Relaxed structures from a DFT study of CH2 adsorbed on Si-terminated TiSi(210) (axes b < c < a)

They can include metastable forms and reference structures, such as a clean host or a free molecule. Learned potentials proposed many of the starting structures, and made any amorphous part.

A slab (CH2Si32Ti32), relaxed in rev-vdW-DF2 with the first 36 atoms held:
67
Lattice="10.9641 0 0 -4.5495 8.8918 0 0 0 22.5" pbc="T T F"
Si -0.157 1.901 6
Si 4.657 3.206 6
Si -2.432 6.347 6
Si 2.382 7.652 6
Ti 2.087 3.151 6.142
Ti 6.984 4.295 6.142
Ti -0.188 7.597 6.142
Ti 4.709 8.741 6.142
Ti 1.447 0.019 6.636
Ti 6.344 1.162 6.636
Ti -0.828 4.465 6.636
Ti 4.069 5.608 6.636
Si 3.774 1.107 6.778
Si 8.588 2.413 6.778
Si 1.499 5.553 6.778
Si 6.313 6.859 6.778
Si 8.401 0.67 8.426
Si 2.251 1.975 8.426
Si 6.126 5.116 8.426
Si -0.024 6.421 8.426
Ti -0.319 1.92 8.568
Ti 4.578 3.064 8.568
Ti -2.594 6.366 8.568
Ti 2.303 7.51 8.568
Ti 7.73 3.234 9.062
Ti 1.663 4.377 9.062
Ti 5.455 7.68 9.062
Ti -0.612 8.823 9.062
Si 6.182 1.181 9.204
Si -0.907 4.322 9.204
Si 3.907 5.627 9.204
Si -3.182 8.768 9.204
Si -0.155 0.744 10.852
Si 3.72 3.885 10.852
Si -2.43 5.19 10.852
Si 1.445 8.331 10.852
Ti 8.235 0.707 11.034
Ti 2.173 1.819 11.037
Ti 5.953 5.141 11.033
Ti -0.103 6.269 11.046
Ti 5.323 1.998 11.515
Ti -0.761 3.138 11.525
Ti 3.042 6.435 11.505
Ti -3.021 7.579 11.502
Si 7.615 3.144 11.634
Si 1.512 4.34 11.63
Si 5.345 7.584 11.608
Si -0.757 8.792 11.626
Ti -2.526 5.12 13.338
Ti -0.293 0.652 13.386
Ti 3.599 3.905 13.354
Si 3.861 8.31 13.425
Ti 1.304 8.356 13.354
Si 1.31 2.737 13.494
Si 6.176 3.913 13.531
Si -0.983 7.187 13.529
Ti 2.937 0.844 13.764
Ti 7.926 1.896 13.787
Ti 0.692 5.32 13.77
Ti 5.591 6.349 13.751
Si 5.254 1.825 14.194
Si 2.983 6.265 14.2
Si -3.236 7.67 14.178
Si -0.914 3.389 14.293
C 9.634 1.74 15.127
H -0.492 1.23 15.644
H 8.764 1.683 15.825

A slab (CH2Si32Ti32), relaxed in rev-vdW-DF2 with the first 36 atoms held:
67
Lattice="10.9641 0 0 -4.5495 8.8918 0 0 0 22.5" pbc="T T F"
Si -0.157 1.901 6
Si 4.657 3.206 6
Si -2.432 6.347 6
Si 2.382 7.652 6
Ti 2.087 3.151 6.142
Ti 6.984 4.295 6.142
Ti -0.188 7.597 6.142
Ti 4.709 8.741 6.142
Ti 1.447 0.019 6.636
Ti 6.344 1.162 6.636
Ti -0.828 4.465 6.636
Ti 4.069 5.608 6.636
Si 3.774 1.107 6.778
Si 8.588 2.413 6.778
Si 1.499 5.553 6.778
Si 6.313 6.859 6.778
Si 8.401 0.67 8.426
Si 2.251 1.975 8.426
Si 6.126 5.116 8.426
Si -0.024 6.421 8.426
Ti -0.319 1.92 8.568
Ti 4.578 3.064 8.568
Ti -2.594 6.366 8.568
Ti 2.303 7.51 8.568
Ti 7.73 3.234 9.062
Ti 1.663 4.377 9.062
Ti 5.455 7.68 9.062
Ti -0.612 8.823 9.062
Si 6.182 1.181 9.204
Si -0.907 4.322 9.204
Si 3.907 5.627 9.204
Si -3.182 8.768 9.204
Si -0.155 0.744 10.852
Si 3.72 3.885 10.852
Si -2.43 5.19 10.852
Si 1.445 8.331 10.852
Ti 8.224 0.693 11.035
Ti 2.175 1.825 11.044
Ti 5.952 5.14 11.038
Ti -0.104 6.267 11.034
Ti 5.33 1.994 11.529
Ti -0.755 3.14 11.509
Ti 3.038 6.443 11.493
Ti -3.02 7.59 11.51
Si 7.625 3.139 11.626
Si 1.511 4.347 11.618
Si 5.354 7.573 11.609
Si -0.752 8.793 11.622
Ti -0.198 0.629 13.35
Ti 3.563 3.975 13.357
Ti -2.484 5.094 13.355
Si 3.949 8.334 13.445
Ti 1.358 8.454 13.388
Si 1.29 2.747 13.53
Si 6.173 3.953 13.463
Si -0.952 7.197 13.527
Ti 2.868 0.815 13.734
Ti 7.813 1.852 13.767
Ti 0.651 5.274 13.76
Ti 5.584 6.351 13.772
Si 5.07 1.966 14.246
Si -0.97 3.179 14.178
Si 2.953 6.311 14.179
Si -3.219 7.62 14.189
C 6.391 0.988 15.175
H 5.994 0.19 15.824
H 7.204 1.483 15.771
